Relaxed crystal structures

AgFeF5 (C2/c), relaxed in r2SCAN+U:
{"group": "C2/c", "cell": {"a": 7.944, "b": 7.75, "c": 7.617, "beta": 123.46}, "sites": [["Fe", "4a", 0, 0, 0], ["Ag", "4b", 0, 0.5, 0], ["F", "4e", 0, 0.052, 0.25], ["F", "8f", 0.2904, -0.0247, 0.1704], ["F", "8f", 0.0282, 0.239, -0.0342]]}

AgFeF5 (C2/c), relaxed in r2SCAN+U:
{"group": "C2/c", "cell": {"a": 7.32, "b": 7.822, "c": 7.671, "beta": 115.58}, "sites": [["Fe", "4a", 0, 0, 0], ["Ag", "4b", 0, 0.5, 0], ["F", "4e", 0, 0.0365, 0.25], ["F", "8f", 0.2913, -0.0281, 0.1226], ["F", "8f", 0.0295, 0.2392, -0.0234]]}

AgFe2F8 (Pmna), relaxed in r2SCAN+U:
{"group": "Pmna", "cell": {"a": 11.506, "b": 5.163, "c": 4.749}, "sites": [["Fe", "4e", 0.1362, 0, 0], ["Ag", "2c", 0.5, 0.5, 0], ["F", "4g", 0.25, 0.1483, 0.25], ["F", "4h", 0, 0.1347, 0.2128], ["F", "8i", 0.1233, 0.2979, -0.237]]}

AgFe4F14 (P21/c), relaxed in r2SCAN+U:
{"group": "P2_1/n", "cell": {"a": 5.021, "b": 4.7, "c": 19.891, "beta": 90.77}, "sites": [["Ag", "2d", 0.5, 0.5, 0], ["Fe", "4e", 0.0017, 0.0047, 0.08], ["Fe", "4e", -0.0019, 0.5104, 0.2166], ["F", "4e", 0.1281, 0.2196, -0.0005], ["F", "4e", 0.3108, -0.2175, 0.0756], ["F", "4e", -0.3127, 0.2358, 0.0708], ["F", "4e", 0.1375, 0.2719, 0.1452], ["F", "4e", -0.1477, -0.25, 0.1453], ["F", "4e", -0.3076, 0.2543, 0.2214], ["F", "4e", 0.3044, 0.7663, 0.2218]]}

AgFe4F14 (P21/c), relaxed in HSE06:
{"group": "P2_1/n", "cell": {"a": 5.063, "b": 4.718, "c": 20.064, "beta": 91.36}, "sites": [["Ag", "2d", 0.5, 0.5, 0], ["Fe", "4e", 0.0019, 0.0075, 0.0798], ["Fe", "4e", -0.0033, 0.5166, 0.2165], ["F", "4e", 0.1343, 0.2162, -0.0007], ["F", "4e", 0.3049, -0.2099, 0.0767], ["F", "4e", -0.3094, 0.2399, 0.0682], ["F", "4e", 0.1255, 0.2778, 0.1451], ["F", "4e", -0.1436, -0.2434, 0.1451], ["F", "4e", -0.3045, 0.2605, 0.2234], ["F", "4e", 0.2993, 0.7724, 0.2239]]}

AgFe4F14 (Pnnm), relaxed in r2SCAN+U:
{"group": "Pnnm", "cell": {"a": 5.03, "b": 4.693, "c": 19.863}, "sites": [["Ag", "2b", 0, 0, 0.5], ["Fe", "4e", 0, 0, 0.0797], ["Fe", "4f", 0, 0.5, 0.2167], ["F", "4g", 0.1251, 0.22, 0], ["F", "8h", 0.3122, -0.2281, 0.0729], ["F", "8h", 0.1424, 0.2606, 0.1452], ["F", "8h", -0.3061, 0.2442, 0.2215]]}

AgFe4F14 (C2/c), relaxed in r2SCAN+U:
{"group": "C2/c", "cell": {"a": 27.737, "b": 5.236, "c": 7.469, "beta": 112.4}, "sites": [["Ag", "4a", 0, 0, 0], ["Fe", "8f", 0.0943, 0.5124, -0.0012], ["Fe", "8f", 0.198, 0.0088, 0.1672], ["F", "8f", 0.0314, 0.3287, -0.0531], ["F", "8f", 0.052, -0.1885, -0.105], ["F", "8f", 0.1357, 0.2102, 0.1158], ["F", "8f", 0.1565, -0.2892, 0.0509], ["F", "8f", 0.2396, 0.3058, 0.2805], ["F", "8f", 0.0945, 0.5975, 0.2525], ["F", "8f", 0.198, -0.0948, 0.4156]]}

AgFe4F14 (P-1), relaxed in r2SCAN+U:
{"group": "P-1", "cell": {"a": 9.556, "b": 9.049, "c": 7.404, "alpha": 64.13, "beta": 62.69, "gamma": 76.97}, "sites": [["Ag", "1a", 0, 0, 0], ["Ag", "1b", 0, 0, 0.5], ["Fe", "2i", 0.4051, -0.2008, -0.1016], ["Fe", "2i", 0.4031, -0.2021, 0.4016], ["Fe", "2i", 0.2004, 0.404, -0.2986], ["Fe", "2i", 0.201, 0.4056, 0.1979], ["F", "2i", 0.2353, -0.054, -0.1474], ["F", "2i", 0.1847, -0.1531, 0.5512], ["F", "2i", 0.5778, -0.349, -0.0604], ["F", "2i", 0.6232, -0.2584, 0.2612], ["F", "2i", 0.0223, -0.4538, -0.3374], ["F", "2i", 0.0565, 0.2324, -0.0757], ["F", "2i", 0.1553, 0.1855, 0.2753], ["F", "2i", 0.3463, 0.5777, 0.4829], ["F", "2i", 0.2559, 0.6256, 0.116], ["F", "2i", 0.4535, 0.0217, 0.3128], ["F", "2i", 0.3756, -0.1374, 0.1328], ["F", "2i", 0.4306, -0.2667, 0.6691], ["F", "2i", 0.1814, 0.474, -0.076], ["F", "2i", 0.2159, 0.3368, 0.4768]]}
